Relaxed structures: P6322 Ni3N(10-11) on P63mc InN(10-10)

3 cells of Ni3N(10-11) on 4 of InN(10-10), with [01-1-1] along [2-42-3]; the film is strained by +3.3% and −1.2% in the plane and −0.9% along its normal. The learned potential PET-MAD placed the film on the substrate, for up to three pairs of terminations. DFT then relaxed up to 6 Å on each side of the interface, with the rest of the substrate held and the rest of the film rigid, and the same atoms of each slab alone.

The strained slab of P6322 Ni3N(10-11) alone (24 N and 72 Ni atoms), relaxed in r2SCAN+rVV10:
96
Lattice="7.0808 5.723 0 -7.0808 5.723 0 0 0 24" pbc="T T F"
Ni -4.041 5.693 6.787
Ni 0.679 5.693 6.787
Ni 5.4 5.693 6.787
Ni -3.26 3.266 7.077
Ni 1.46 3.266 7.077
N -2.472 4.903 7.111
N 2.249 4.903 7.111
Ni -0.9 8.989 7.077
N -0.111 10.626 7.111
Ni 0.693 0.795 7.4
Ni -1.667 6.519 7.4
Ni 3.053 6.519 7.4
N -0.057 2.462 7.612
N -2.417 8.185 7.612
N 2.303 8.185 7.612
Ni -0.909 4.105 7.679
Ni 3.811 4.105 7.679
Ni 1.451 9.828 7.679
Ni -1.613 1.762 8.326
Ni -3.974 7.485 8.326
Ni 0.747 7.485 8.326
Ni -3.195 4.992 8.882
Ni 1.525 4.992 8.882
Ni -0.835 10.715 8.882
Ni 0.701 2.573 9.337
Ni -1.659 8.296 9.337
Ni 3.061 8.296 9.337
Ni -5.513 5.86 9.742
Ni -0.792 5.86 9.742
Ni 3.928 5.86 9.742
N -4.777 7.549 10.008
N -0.056 7.549 10.008
N 4.664 7.549 10.008
Ni -1.571 3.478 10.226
Ni 3.15 3.478 10.226
Ni 0.789 9.201 10.226
N -2.363 5.139 10.499
N 2.357 5.139 10.499
N -0.003 10.863 10.499
Ni -0.829 1.078 10.725
Ni -3.189 6.801 10.725
Ni 1.531 6.801 10.725
Ni -3.951 4.359 11.194
Ni 0.77 4.359 11.194
Ni -1.591 10.082 11.194
Ni 1.524 1.95 11.678
Ni -0.836 7.673 11.678
Ni 3.885 7.673 11.678
Ni -6.333 5.264 12.182
Ni -1.613 5.264 12.182
Ni 3.108 5.264 12.182
Ni -0.82 2.826 12.612
Ni -3.18 8.549 12.612
Ni 1.54 8.549 12.612
N -4.739 4.492 12.853
N -0.019 4.492 12.853
N 4.702 4.492 12.853
Ni -3.935 6.153 13.108
Ni 0.786 6.153 13.108
Ni 5.506 6.153 13.108
N -2.413 2.082 13.337
N 2.307 2.082 13.337
N -0.053 7.805 13.337
Ni -3.162 3.771 13.606
Ni 1.558 3.771 13.606
Ni -0.802 9.494 13.606
Ni 0.715 1.337 14.046
Ni -1.645 7.06 14.046
Ni 3.076 7.06 14.046
Ni -5.514 4.634 14.511
Ni -0.794 4.634 14.511
Ni 3.927 4.634 14.511
Ni -1.625 2.181 14.973
Ni -3.986 7.904 14.973
Ni 0.735 7.904 14.973
Ni -3.164 5.464 15.608
Ni 1.557 5.464 15.608
Ni 6.277 5.464 15.608
N 0.006 1.432 15.824
N -2.354 7.155 15.824
N 2.366 7.155 15.824
Ni 0.824 3.1 16.056
Ni -1.536 8.823 16.056
Ni 3.184 8.823 16.056
N -4.745 4.72 16.246
N -0.025 4.72 16.246
N 4.696 4.72 16.246
Ni -5.501 6.377 16.375
Ni -0.78 6.377 16.375
Ni 3.94 6.377 16.375
Ni -1.58 3.932 16.67
Ni 3.141 3.932 16.67
Ni 0.781 9.655 16.67
Ni -1.079 1.686 17.207
Ni -3.439 7.409 17.207
Ni 1.281 7.409 17.207
